Relaxed point defects in B3N3H2C4 (R3m)

Each is one defect in a periodic cell, named by the atoms that it adds and removes. Nearby atoms may have rearranged, and its site needn't be the most stable one. Unless it was free, the lattice is the bulk crystal's, which may come from another functional.

One interstitial H atom (B75C100H51N75, charge -1), relaxed in r2SCAN+rVV10:
301
Lattice="-12.5327 0 0 -6.2664 -10.8536 0 -6.2664 -3.6179 16.5244" pbc="T T T"
N -17.538 -10.107 0.046
N -15.031 -10.107 0.047
N -12.524 -10.107 0.047
N -10.017 -10.107 0.039
N -7.512 -10.107 0.041
B -16.285 -9.384 0.042
B -13.777 -9.384 0.042
B -11.269 -9.385 0.035
B -8.764 -9.385 0.032
B -6.26 -9.385 0.037
N -16.284 -7.936 0.047
N -13.777 -7.936 0.046
N -11.27 -7.936 0.041
N -8.764 -7.936 0.038
N -6.258 -7.936 0.044
B -15.031 -7.212 0.042
B -12.523 -7.212 0.038
B -10.017 -7.213 0.033
B -7.512 -7.213 0.035
B -5.005 -7.213 0.042
N -15.031 -5.766 0.048
N -12.523 -5.765 0.042
N -10.017 -5.766 0.036
N -7.511 -5.766 0.039
N -5.005 -5.766 0.048
B -13.778 -5.04 0.037
B -11.271 -5.042 0.034
B -8.764 -5.042 0.033
B -6.258 -5.042 0.038
B -3.752 -5.04 0.04
N -13.777 -3.595 0.041
N -11.27 -3.595 0.04
N -8.764 -3.596 0.04
N -6.259 -3.595 0.044
N -3.752 -3.595 0.045
B -12.525 -2.871 0.034
B -10.018 -2.872 0.036
B -7.511 -2.872 0.038
B -5.004 -2.871 0.037
B -2.498 -2.869 0.022
N -12.524 -1.425 0.043
N -10.017 -1.425 0.045
N -7.512 -1.425 0.048
N -5.005 -1.425 0.044
N -2.498 -1.425 0.045
B -11.273 -0.702 0.038
B -8.765 -0.701 0.042
B -6.256 -0.702 0.039
B -3.749 -0.703 0.021
B -1.248 -0.703 0.022
B -17.546 -10.131 3.283
B -15.039 -10.131 3.284
B -12.532 -10.131 3.283
B -10.026 -10.131 3.282
B -7.52 -10.131 3.282
N -16.293 -9.407 3.286
N -13.786 -9.407 3.287
N -11.279 -9.407 3.286
N -8.773 -9.407 3.285
N -6.266 -9.407 3.285
B -16.292 -7.96 3.284
B -13.786 -7.96 3.283
B -11.279 -7.96 3.282
B -8.773 -7.96 3.281
B -6.266 -7.96 3.282
N -15.039 -7.236 3.287
N -12.533 -7.236 3.285
N -10.026 -7.236 3.283
N -7.52 -7.236 3.283
N -5.013 -7.236 3.286
B -15.039 -5.789 3.284
B -12.533 -5.789 3.282
B -10.026 -5.789 3.281
B -7.519 -5.789 3.281
B -5.013 -5.789 3.283
N -13.786 -5.066 3.286
N -11.279 -5.066 3.283
N -8.773 -5.066 3.282
N -6.266 -5.066 3.284
N -3.76 -5.066 3.286
B -13.786 -3.618 3.282
B -11.279 -3.618 3.281
B -8.773 -3.618 3.281
B -6.266 -3.618 3.283
B -3.76 -3.618 3.283
N -12.533 -2.895 3.285
N -10.026 -2.895 3.283
N -7.52 -2.895 3.284
N -5.013 -2.895 3.287
N -2.507 -2.895 3.287
B -12.533 -1.448 3.282
B -10.026 -1.448 3.282
B -7.519 -1.448 3.283
B -5.013 -1.448 3.283
B -2.506 -1.448 3.282
N -11.279 -0.724 3.285
N -8.773 -0.724 3.286
N -6.266 -0.724 3.286
N -3.76 -0.724 3.287
N -1.253 -0.724 3.287
H -18.801 -10.855 5.895
H -16.293 -10.852 5.893
H -13.785 -10.852 5.894
H -11.278 -10.855 5.895
H -8.773 -10.857 5.896
H -17.545 -8.685 5.893
H -15.039 -8.683 5.895
H -12.534 -8.685 5.894
H -10.027 -8.691 5.89
H -7.519 -8.691 5.889
H -16.29 -6.513 5.894
H -13.788 -6.513 5.894
H -11.284 -6.515 5.886
H -8.773 -6.516 5.882
H -6.262 -6.515 5.886
H -15.039 -4.34 5.895
H -12.539 -4.339 5.89
H -10.03 -4.34 5.882
H -7.516 -4.34 5.882
H -5.006 -4.339 5.89
H -13.789 -2.17 5.896
H -11.285 -2.167 5.89
H -8.773 -2.166 5.886
H -6.261 -2.167 5.89
H -3.757 -2.17 5.896
C -18.799 -10.854 7.001
C -16.293 -10.854 7
C -13.786 -10.854 7
C -11.28 -10.854 7.001
C -8.773 -10.855 7.003
C -17.546 -8.684 7
C -15.04 -8.684 7.002
C -12.534 -8.684 7
C -10.027 -8.685 6.996
C -7.52 -8.685 6.996
C -16.292 -6.513 7
C -13.787 -6.513 7
C -11.281 -6.513 6.993
C -8.773 -6.514 6.988
C -6.266 -6.513 6.992
C -15.04 -4.342 7.001
C -12.535 -4.342 6.996
C -10.027 -4.342 6.988
C -7.519 -4.342 6.989
C -5.012 -4.341 6.996
C -13.787 -2.171 7.003
C -11.281 -2.17 6.996
C -8.773 -2.17 6.993
C -6.266 -2.17 6.996
C -3.76 -2.171 7.003
C -20.052 -11.578 7.49
C -17.546 -11.578 7.487
C -15.039 -11.578 7.486
C -12.533 -11.578 7.487
C -10.026 -11.578 7.49
C -18.799 -9.407 7.487
C -16.293 -9.407 7.489
C -13.786 -9.407 7.49
C -11.279 -9.407 7.487
C -8.773 -9.407 7.487
C -17.546 -7.236 7.486
C -15.039 -7.236 7.489
C -12.533 -7.236 7.486
C -10.026 -7.237 7.479
C -7.52 -7.237 7.478
C -16.293 -5.065 7.487
C -13.786 -5.065 7.487
C -11.28 -5.065 7.479
C -8.773 -5.065 7.475
C -6.266 -5.065 7.478
C -15.039 -2.895 7.49
C -12.533 -2.895 7.487
C -10.027 -2.894 7.479
C -7.519 -2.894 7.479
C -5.013 -2.895 7.487
C -20.052 -11.578 9.046
C -17.546 -11.578 9.043
C -15.04 -11.579 9.041
C -12.533 -11.578 9.043
C -10.027 -11.578 9.046
C -18.8 -9.406 9.043
C -16.293 -9.407 9.045
C -13.786 -9.407 9.045
C -11.279 -9.407 9.043
C -8.773 -9.405 9.043
C -17.547 -7.236 9.041
C -15.04 -7.236 9.045
C -12.532 -7.236 9.041
C -10.026 -7.235 9.032
C -7.52 -7.235 9.032
C -16.293 -5.066 9.043
C -13.786 -5.066 9.043
C -11.279 -5.066 9.032
C -8.773 -5.066 9.029
C -6.267 -5.066 9.032
C -15.039 -2.895 9.046
C -12.532 -2.896 9.043
C -10.026 -2.896 9.032
C -7.521 -2.896 9.033
C -5.015 -2.896 9.043
C -21.306 -12.301 9.534
C -18.798 -12.302 9.532
C -16.292 -12.304 9.527
C -13.786 -12.304 9.528
C -11.28 -12.302 9.532
C -20.053 -10.129 9.532
C -17.547 -10.131 9.532
C -15.039 -10.132 9.531
C -12.532 -10.131 9.532
C -10.026 -10.129 9.532
C -18.801 -7.958 9.527
C -16.294 -7.959 9.531
C -13.785 -7.959 9.531
C -11.277 -7.958 9.527
C -8.773 -7.956 9.526
C -17.548 -5.788 9.527
C -15.039 -5.788 9.532
C -12.531 -5.788 9.527
C -10.028 -5.79 9.518
C -7.517 -5.79 9.518
C -16.294 -3.619 9.532
C -13.785 -3.619 9.532
C -11.276 -3.62 9.526
C -8.773 -3.616 9.518
C -6.269 -3.62 9.526
H -21.306 -12.301 10.64
H -18.796 -12.304 10.638
H -16.291 -12.31 10.633
H -13.788 -12.31 10.633
H -11.282 -12.304 10.638
H -20.053 -10.127 10.638
H -17.547 -10.131 10.637
H -15.04 -10.134 10.637
H -12.532 -10.131 10.638
H -10.026 -10.127 10.638
H -18.806 -7.954 10.633
H -16.296 -7.958 10.637
H -13.783 -7.958 10.637
H -11.273 -7.954 10.633
H -8.773 -7.947 10.631
H -17.554 -5.786 10.633
H -15.04 -5.788 10.638
H -12.524 -5.786 10.633
H -10.024 -5.787 10.618
H -7.524 -5.787 10.618
H -16.296 -3.62 10.638
H -13.783 -3.62 10.638
H -11.269 -3.625 10.631
H -8.774 -3.623 10.619
H -6.277 -3.625 10.631
H -8.763 -5.078 11.741
B -8.771 -5.082 12.954
B -21.306 -13.764 13.326
N -22.556 -13.04 13.327
N -20.056 -13.04 13.326
N -15.039 -13.042 13.329
B -22.558 -11.595 13.326
B -20.054 -11.595 13.326
B -17.549 -11.596 13.334
B -15.039 -11.605 13.317
B -12.53 -11.596 13.335
N -21.306 -10.875 13.326
N -18.802 -10.872 13.325
N -16.294 -10.871 13.313
N -13.785 -10.871 13.314
N -11.277 -10.872 13.325
B -18.802 -9.424 13.335
B -16.295 -9.425 13.306
B -13.785 -9.425 13.307
B -11.277 -9.424 13.335
N -17.547 -8.701 13.314
N -15.04 -8.7 13.297
N -12.532 -8.701 13.316
B -15.04 -7.251 13.307
B -17.555 -7.247 13.318
B -12.524 -7.248 13.319
N -18.8 -6.529 13.332
N -16.293 -6.528 13.315
N -13.787 -6.528 13.316
N -11.28 -6.529 13.332
B -16.293 -5.079 13.336
B -13.785 -5.079 13.335
N -15.039 -4.356 13.325
B -23.811 -13.764 13.356
B -18.8 -13.764 13.353
N -17.554 -13.035 13.366
N -12.525 -13.035 13.37
B -21.306 -9.425 13.355
N -20.051 -8.71 13.367
N -10.028 -8.71 13.368
B -20.07 -7.25 13.368
B -10.009 -7.25 13.368
N -8.773 -6.556 13.384
B -18.81 -5.068 13.372
B -11.269 -5.068 13.367
N -17.537 -4.355 13.371
N -12.542 -4.355 13.367
N -10.049 -4.345 13.382
N -7.497 -4.345 13.391
B -10.033 -2.928 13.366
B -7.513 -2.928 13.371

C in place of one N atom (B75C101H50N74, charge -1), relaxed in r2SCAN+rVV10:
300
Lattice="-12.5327 0 0 -6.2664 -10.8536 0 -6.2664 -3.6179 16.5244" pbc="T T T"
N -17.531 -10.072 0.007
N -15.025 -10.071 0.01
N -12.517 -10.071 0.014
N -10.009 -10.071 0.01
N -7.503 -10.072 0.007
B -16.277 -9.347 0.016
B -13.77 -9.345 0.021
B -11.264 -9.345 0.021
B -8.757 -9.347 0.015
B -6.251 -9.348 0.013
N -16.277 -7.901 0.01
N -13.771 -7.901 0.008
N -11.262 -7.901 0.008
N -8.757 -7.9 0.009
N -6.25 -7.901 0.008
B -15.021 -7.178 0.021
B -12.517 -7.177 0.047
B -10.013 -7.178 0.02
B -7.504 -7.178 0.015
B -4.996 -7.178 0.015
N -15.023 -5.73 0.015
N -12.517 -5.729 0.013
N -10.01 -5.73 0.013
N -7.504 -5.73 0.009
N -4.997 -5.73 0.01
B -13.768 -5.008 0.024
B -11.265 -5.008 0.023
B -8.759 -5.007 0.017
B -6.25 -5.007 0.014
B -3.742 -5.007 0.019
N -13.77 -3.559 0.012
N -11.263 -3.559 0.011
N -8.757 -3.559 0.01
N -6.25 -3.56 0.009
N -3.743 -3.559 0.011
B -12.517 -2.837 0.017
B -10.011 -2.836 0.015
B -7.504 -2.836 0.014
B -4.997 -2.836 0.015
B -2.49 -2.836 0.016
N -12.517 -1.389 0.008
N -10.011 -1.388 0.008
N -7.504 -1.388 0.01
N -4.997 -1.388 0.01
N -2.49 -1.388 0.009
B -11.264 -0.665 0.013
B -8.757 -0.664 0.015
B -6.25 -0.663 0.018
B -3.744 -0.664 0.016
B -1.237 -0.665 0.013
B -17.547 -10.151 3.276
B -15.042 -10.16 3.286
B -12.535 -10.15 3.292
B -10.027 -10.16 3.286
B -7.523 -10.151 3.276
N -13.804 -9.456 3.294
N -11.266 -9.455 3.293
N -18.801 -9.429 3.275
N -16.3 -9.432 3.281
N -8.769 -9.432 3.281
B -16.302 -7.978 3.285
B -13.802 -7.99 3.296
B -11.268 -7.99 3.295
B -8.768 -7.978 3.284
B -6.269 -7.98 3.277
N -15.072 -7.258 3.291
C -12.535 -7.258 3.299
N -9.998 -7.258 3.289
N -7.513 -7.255 3.28
N -5.024 -7.255 3.28
B -15.04 -5.811 3.289
B -12.535 -5.795 3.292
B -10.03 -5.812 3.287
B -7.521 -5.808 3.279
B -5.016 -5.808 3.28
N -13.804 -5.061 3.289
N -11.266 -5.061 3.287
N -8.769 -5.083 3.282
N -6.269 -5.084 3.278
N -3.768 -5.083 3.283
B -13.795 -3.635 3.283
B -11.275 -3.635 3.282
B -8.773 -3.64 3.279
B -6.269 -3.64 3.278
B -3.764 -3.64 3.28
N -12.535 -2.91 3.28
N -10.022 -2.91 3.279
N -7.519 -2.918 3.278
N -5.018 -2.918 3.279
N -2.515 -2.91 3.28
B -12.535 -1.471 3.276
B -10.027 -1.47 3.277
B -7.521 -1.471 3.281
B -5.017 -1.471 3.281
B -2.51 -1.47 3.278
N -8.777 -0.754 3.281
N -6.268 -0.753 3.285
N -3.76 -0.754 3.281
N -13.787 -0.745 3.276
N -11.282 -0.745 3.275
H -18.8 -10.855 5.886
H -16.293 -10.855 5.885
H -13.786 -10.854 5.885
H -11.281 -10.854 5.885
H -8.774 -10.855 5.885
H -17.547 -8.683 5.885
H -15.037 -8.682 5.883
H -12.533 -8.673 5.881
H -10.029 -8.682 5.883
H -7.52 -8.683 5.885
H -16.292 -6.513 5.885
H -13.777 -6.519 5.881
H -11.289 -6.519 5.881
H -8.774 -6.513 5.885
H -6.267 -6.513 5.886
H -15.04 -4.343 5.885
H -12.533 -4.345 5.883
H -10.027 -4.343 5.885
H -7.52 -4.343 5.886
H -5.014 -4.343 5.886
H -13.787 -2.172 5.885
H -11.28 -2.172 5.885
H -8.773 -2.172 5.886
H -6.267 -2.172 5.886
H -3.761 -2.172 5.886
C -18.8 -10.855 6.991
C -16.293 -10.855 6.99
C -13.787 -10.855 6.99
C -11.28 -10.855 6.99
C -8.774 -10.855 6.991
C -17.547 -8.684 6.991
C -15.04 -8.684 6.988
C -12.533 -8.684 6.985
C -10.027 -8.684 6.988
C -7.52 -8.684 6.991
C -16.293 -6.514 6.99
C -13.786 -6.514 6.986
C -11.281 -6.514 6.986
C -8.774 -6.514 6.99
C -6.267 -6.513 6.991
C -15.04 -4.343 6.99
C -12.533 -4.343 6.988
C -10.027 -4.343 6.99
C -7.52 -4.343 6.992
C -5.014 -4.343 6.992
C -13.787 -2.172 6.991
C -11.28 -2.172 6.991
C -8.774 -2.172 6.991
C -6.267 -2.172 6.992
C -3.761 -2.172 6.991
C -20.053 -11.579 7.479
C -17.546 -11.579 7.479
C -15.039 -11.578 7.479
C -12.533 -11.578 7.479
C -10.027 -11.578 7.479
C -18.8 -9.407 7.479
C -16.293 -9.407 7.478
C -13.786 -9.407 7.476
C -11.281 -9.407 7.477
C -8.774 -9.407 7.478
C -17.546 -7.237 7.479
C -15.039 -7.237 7.477
C -12.533 -7.237 7.478
C -10.028 -7.237 7.477
C -7.52 -7.237 7.479
C -16.293 -5.066 7.479
C -13.786 -5.067 7.477
C -11.28 -5.067 7.477
C -8.774 -5.066 7.479
C -6.267 -5.066 7.48
C -15.04 -2.896 7.479
C -12.533 -2.896 7.478
C -10.026 -2.896 7.479
C -7.52 -2.896 7.48
C -5.014 -2.896 7.48
C -20.053 -11.578 9.034
C -17.547 -11.578 9.034
C -15.04 -11.579 9.035
C -12.533 -11.579 9.035
C -10.027 -11.579 9.035
C -18.8 -9.408 9.034
C -16.294 -9.408 9.033
C -13.787 -9.408 9.032
C -11.28 -9.408 9.032
C -8.773 -9.408 9.033
C -17.547 -7.237 9.035
C -15.04 -7.237 9.032
C -12.533 -7.237 9.032
C -10.027 -7.237 9.032
C -7.52 -7.237 9.035
C -16.293 -5.066 9.035
C -13.787 -5.066 9.032
C -11.28 -5.066 9.032
C -8.773 -5.066 9.035
C -6.267 -5.067 9.036
C -15.04 -2.895 9.035
C -12.533 -2.895 9.034
C -10.027 -2.895 9.035
C -7.52 -2.895 9.036
C -5.014 -2.896 9.036
C -21.306 -12.302 9.523
C -18.8 -12.302 9.523
C -16.293 -12.301 9.523
C -13.787 -12.301 9.523
C -11.28 -12.301 9.523
C -20.053 -10.131 9.523
C -17.546 -10.131 9.523
C -15.04 -10.131 9.521
C -12.533 -10.131 9.521
C -10.027 -10.131 9.522
C -18.799 -7.961 9.523
C -16.293 -7.961 9.521
C -13.787 -7.96 9.52
C -11.28 -7.96 9.52
C -8.774 -7.961 9.522
C -17.546 -5.79 9.523
C -15.039 -5.79 9.521
C -12.533 -5.79 9.52
C -10.027 -5.79 9.521
C -7.52 -5.79 9.523
C -16.293 -3.619 9.523
C -13.786 -3.619 9.522
C -11.28 -3.619 9.522
C -8.774 -3.619 9.523
C -6.267 -3.619 9.523
H -21.306 -12.302 10.63
H -18.8 -12.302 10.63
H -16.293 -12.302 10.63
H -13.787 -12.301 10.63
H -11.28 -12.301 10.63
H -20.053 -10.131 10.63
H -17.546 -10.131 10.63
H -15.039 -10.13 10.628
H -12.533 -10.13 10.628
H -10.027 -10.13 10.628
H -18.8 -7.961 10.63
H -16.292 -7.961 10.628
H -13.787 -7.961 10.627
H -11.28 -7.961 10.627
H -8.775 -7.961 10.629
H -17.546 -5.79 10.63
H -15.039 -5.791 10.628
H -12.533 -5.79 10.627
H -10.028 -5.791 10.628
H -7.521 -5.79 10.63
H -16.292 -3.619 10.63
H -13.786 -3.62 10.628
H -11.281 -3.62 10.628
H -8.774 -3.619 10.63
H -6.267 -3.619 10.63
B -23.813 -13.741 13.279
B -21.307 -13.741 13.28
B -18.8 -13.741 13.281
B -16.294 -13.741 13.28
B -13.787 -13.741 13.279
N -22.56 -13.017 13.278
N -20.054 -13.017 13.278
N -17.547 -13.017 13.278
N -15.04 -13.017 13.277
N -12.534 -13.017 13.276
B -22.56 -11.57 13.28
B -20.053 -11.57 13.282
B -17.547 -11.57 13.282
B -15.041 -11.57 13.28
B -12.534 -11.57 13.279
N -21.307 -10.846 13.278
N -18.8 -10.847 13.278
N -16.294 -10.846 13.278
N -13.787 -10.846 13.277
N -11.281 -10.846 13.277
B -21.307 -9.399 13.281
B -18.8 -9.4 13.282
B -16.294 -9.399 13.28
B -13.787 -9.399 13.279
B -11.281 -9.399 13.279
N -20.054 -8.676 13.279
N -17.547 -8.676 13.278
N -15.04 -8.676 13.278
N -12.534 -8.676 13.278
N -10.027 -8.676 13.278
B -20.054 -7.229 13.28
B -17.547 -7.229 13.28
B -15.041 -7.229 13.279
B -12.534 -7.229 13.279
B -10.027 -7.229 13.28
N -18.8 -6.505 13.278
N -16.294 -6.505 13.278
N -13.787 -6.505 13.278
N -11.281 -6.505 13.278
N -8.774 -6.505 13.278
B -18.8 -5.058 13.279
B -16.294 -5.058 13.279
B -13.787 -5.058 13.279
B -11.281 -5.058 13.28
B -8.774 -5.058 13.279
N -17.547 -4.334 13.276
N -15.041 -4.334 13.277
N -12.534 -4.334 13.278
N -10.027 -4.334 13.278
N -7.521 -4.334 13.276
